Relaxed surfaces of ZrTi2C (Cmmm)

Miller indices refer to the conventional cell with roughly a = 4.7 Å, b = 8.9 Å, c = 3.1 Å. A slab's termination, or an adsorbate's site, needn't be the most stable one. Unless it was free, the lattice is the bulk crystal's, which may come from another functional.

A (130) slab (12 C, 24 Ti and 12 Zr atoms), relaxed in r2SCAN:
48
Lattice="3.0926 0 0 0 16.6149 0 0 0 29.8861" pbc="T T F"
Ti 1.546 1.076 8.709
Ti 1.546 6.708 8.754
Ti 1.546 14.872 8.764
Zr 0 3.936 8.934
Ti 1.546 9.42 8.883
Zr 0 12.19 9.032
C 0 1.803 9.782
C 0 6.01 9.934
C 0 14.29 9.99
Zr 0 8.055 11.124
Zr 0 16.385 11.084
Ti 1.546 2.435 11.198
Ti 1.546 5.315 11.173
Ti 1.546 13.589 11.24
Ti 1.546 10.75 11.253
C 0 1.703 12.52
C 0 9.997 12.482
Ti 1.546 0.922 13.627
Ti 1.546 9.246 13.65
Zr 0 3.708 13.708
Ti 1.546 6.429 13.725
Zr 0 11.999 13.728
Ti 1.546 14.732 13.763
C 0 5.697 14.931
C 0 13.989 14.955
Ti 1.546 4.954 16.123
Zr 0 7.687 16.158
Ti 1.546 10.44 16.236
Ti 1.546 13.257 16.161
Zr 0 15.978 16.178
Ti 1.546 2.149 16.259
C 0 1.369 17.367
C 0 9.69 17.404
Ti 1.546 6.097 18.646
Ti 1.546 8.937 18.633
Ti 1.546 0.636 18.689
Ti 1.546 14.372 18.713
Zr 0 3.301 18.802
Zr 0 11.631 18.762
C 0 5.396 19.896
C 0 13.676 19.952
C 0 1.268 20.105
Zr 0 7.496 20.854
Ti 1.546 10.267 21.003
Zr 0 15.75 20.952
Ti 1.546 4.814 21.122
Ti 1.546 12.978 21.132
Ti 1.546 1.995 21.177

A (130) slab (12 C, 24 Ti and 12 Zr atoms), relaxed in r2SCAN:
48
Lattice="3.0926 0 0 0 16.6149 0 0 0 29.9705" pbc="T T F"
Ti 1.546 13.39 7.814
Zr 0 16.177 7.818
Ti 1.546 2.598 7.909
C 0 1.688 8.796
Ti 1.546 9.163 9.864
Ti 1.546 6.228 9.982
Ti 1.546 0.915 10.065
Zr 0 12.085 10.109
Ti 1.546 14.783 10.063
Zr 0 3.544 10.323
C 0 9.878 10.931
C 0 5.693 11.235
C 0 14.044 11.316
Zr 0 7.826 12.213
Ti 1.546 10.46 12.389
Ti 1.546 5.046 12.529
Ti 1.546 13.307 12.479
Zr 0 16.041 12.529
Ti 1.546 2.15 12.613
C 0 9.693 13.702
C 0 1.401 13.799
Ti 1.546 8.926 14.81
Zr 0 11.672 14.943
Ti 1.546 0.641 14.974
Zr 0 3.397 15.027
Ti 1.546 14.427 14.997
Ti 1.546 6.143 15.16
C 0 13.667 16.171
C 0 5.376 16.269
Ti 1.546 10.023 17.442
Ti 1.546 12.919 17.357
Zr 0 15.643 17.441
Ti 1.546 1.762 17.491
Ti 1.546 4.608 17.582
Zr 0 7.243 17.758
C 0 1.025 18.655
C 0 9.376 18.735
C 0 5.19 19.04
Zr 0 11.524 19.648
Ti 1.546 0.285 19.907
Zr 0 2.984 19.862
Ti 1.546 14.154 19.905
Ti 1.546 8.841 19.988
Ti 1.546 5.906 20.107
C 0 13.381 21.174
Ti 1.546 12.47 22.062
Ti 1.546 1.678 22.157
Zr 0 15.507 22.152

A (100) slab (7 C, 14 Ti and 7 Zr atoms), relaxed in r2SCAN:
28
Lattice="3.0926 0 0 0 8.7591 0 0 0 29.1186" pbc="T T F"
C 0 4.38 7.405
Ti 1.546 3.003 7.559
Ti 1.546 5.756 7.559
Zr 0 0 7.67
Ti 1.546 1.412 9.844
Zr 0 4.38 9.837
Ti 1.546 7.347 9.844
C 0 0 9.891
Zr 0 0 12.207
Ti 1.546 2.971 12.207
C 0 4.38 12.202
Ti 1.546 5.788 12.207
C 0 0 14.559
Ti 1.546 1.411 14.559
Zr 0 4.38 14.559
Ti 1.546 7.348 14.559
Zr 0 0 16.912
Ti 1.546 2.971 16.912
C 0 4.38 16.917
Ti 1.546 5.788 16.912
C 0 0 19.228
Ti 1.546 1.412 19.275
Zr 0 4.38 19.282
Ti 1.546 7.347 19.275
Zr 0 0 21.448
Ti 1.546 3.003 21.56
Ti 1.546 5.756 21.56
C 0 4.38 21.714

A (150) slab (14 C, 28 Ti and 14 Zr atoms), relaxed in r2SCAN:
56
Lattice="3.0926 0 0 0 25.1083 0 0 0 26.4924" pbc="T T F"
Ti 1.546 7.48 8.033
Ti 1.546 19.961 8.169
Zr 0 4.497 8.446
Zr 0 16.981 8.615
Ti 1.546 1.575 8.729
Ti 1.546 14.25 8.966
C 0 6.716 9.075
C 0 19.205 9.212
Ti 1.546 11.388 9.444
Ti 1.546 23.805 9.404
C 0 2.521 9.593
Zr 0 8.774 10.238
Zr 0 21.285 10.339
Ti 1.546 6.164 10.444
Ti 1.546 18.685 10.606
C 0 11.038 10.742
C 0 23.561 10.741
Ti 1.546 3.387 10.907
Ti 1.546 15.972 11.068
Zr 0 0.73 11.252
Zr 0 13.284 11.415
Ti 1.546 10.598 12.126
Ti 1.546 23.169 12.14
C 0 2.887 12.319
C 0 15.449 12.41
Ti 1.546 7.806 12.805
Ti 1.546 20.407 12.937
Zr 0 5.076 13.2
Zr 0 17.655 13.292
Ti 1.546 2.323 13.555
Ti 1.546 14.924 13.687
C 0 7.281 14.082
C 0 19.843 14.174
Ti 1.546 12.132 14.366
Ti 1.546 24.669 14.353
Zr 0 9.446 15.077
Zr 0 22.001 15.24
Ti 1.546 6.758 15.424
Ti 1.546 19.344 15.585
C 0 11.692 15.75
C 0 24.277 15.752
Ti 1.546 4.046 15.887
Ti 1.546 16.566 16.049
Zr 0 1.445 16.153
Zr 0 13.956 16.254
C 0 20.21 16.899
Ti 1.546 11.342 17.049
Ti 1.546 24.034 17.089
C 0 3.525 17.281
C 0 16.014 17.417
Ti 1.546 8.48 17.526
Ti 1.546 21.156 17.764
Zr 0 5.75 17.877
Zr 0 18.234 18.047
Ti 1.546 2.77 18.323
Ti 1.546 15.25 18.459

A (010) slab (4 C, 8 Ti and 4 Zr atoms), relaxed in r2SCAN:
16
Lattice="3.0926 0 0 0 4.7062 0 0 0 30.959" pbc="T T F"
Ti 1.546 0 7.591
C 0 0 8.852
Zr 0 2.353 9.06
Ti 1.546 0 10.325
Ti 1.546 2.353 11.88
Zr 0 0 13.315
C 0 2.353 13.295
Ti 1.546 2.353 14.709
Ti 1.546 0 16.25
Zr 0 2.353 17.644
C 0 0 17.664
Ti 1.546 0 19.079
Ti 1.546 2.353 20.634
Zr 0 0 21.899
C 0 2.353 22.107
Ti 1.546 2.353 23.368
